Relaxed surfaces of PtSe2Tl2 (Pbam)

Miller indices refer to the conventional cell with roughly a = 10.9 Å, b = 6.5 Å, c = 3.7 Å. A slab's termination, or an adsorbate's site, needn't be the most stable one. Unless it was free, the lattice is the bulk crystal's, which may come from another functional.

A (110) slab (6 Pt, 12 Se and 12 Tl atoms), relaxed in r2SCAN+rVV10:
30
Lattice="3.7132 0 0 0 13.0294 0 0 0 30.7436" pbc="T T F"
Tl 0 3.057 7.337
Tl 0 7.732 8.338
Se 1.857 10.334 8.701
Se 1.857 2.144 9.703
Pt 0 3.813 10.05
Se 1.857 5.43 10.172
Pt 0 9.92 10.302
Tl 0 12.677 11.154
Se 1.857 9.491 11.881
Tl 0 6.908 12.438
Tl 0 3.111 12.868
Se 1.857 0.533 13.79
Tl 0 10.315 14.32
Se 1.857 4.944 14.86
Pt 0 0 15.372
Pt 0 6.515 15.372
Se 1.857 8.086 15.883
Tl 0 2.714 16.424
Se 1.857 12.497 16.954
Tl 0 9.918 17.875
Tl 0 6.122 18.305
Se 1.857 3.538 18.863
Tl 0 0.353 19.59
Pt 0 3.11 20.442
Se 1.857 7.6 20.572
Pt 0 9.216 20.694
Se 1.857 10.886 21.041
Se 1.857 2.695 22.042
Tl 0 5.298 22.405
Tl 0 9.972 23.407

A (120) slab (8 Pt, 16 Se and 16 Tl atoms), relaxed in r2SCAN+rVV10 with the first 20 atoms held:
40
Lattice="3.7132 0 0 0 23.9118 0 0 0 28.9752" pbc="T T F"
Pt 0 0 11.869
Se 1.857 4.859 12.603
Tl 0 10.399 12.99
Tl 0 16.403 13.09
Se 1.857 22.951 13.217
Pt 0 6.352 13.317
Se 1.857 13.664 13.417
Tl 0 20.213 13.543
Tl 0 2.305 13.643
Se 1.857 7.845 14.03
Pt 0 12.704 14.764
Se 1.857 17.563 15.498
Tl 0 23.103 15.885
Tl 0 5.195 15.985
Se 1.857 11.743 16.112
Pt 0 19.056 16.212
Se 1.857 2.456 16.312
Tl 0 9.005 16.439
Tl 0 15.008 16.539
Se 1.857 20.548 16.926
Tl 0 10 6.663
Se 1.857 12.056 8.103
Tl 0 19.076 8.144
Pt 0 10.875 9.328
Se 1.857 16.243 9.698
Tl 0 22.187 9.664
Se 1.857 0.783 10.41
Se 1.857 9.701 10.426
Tl 0 6.817 10.517
Pt 0 17.659 10.533
Tl 0 13.615 10.615
Se 1.857 19.262 11.041
Pt 0 1.497 17.624
Se 1.857 5.798 18.539
Pt 0 7.36 18.944
Se 1.857 0.632 19.032
Tl 0 19.386 19.086
Se 1.857 8.969 19.486
Tl 0 3.22 19.927
Tl 0 7.83 21.712
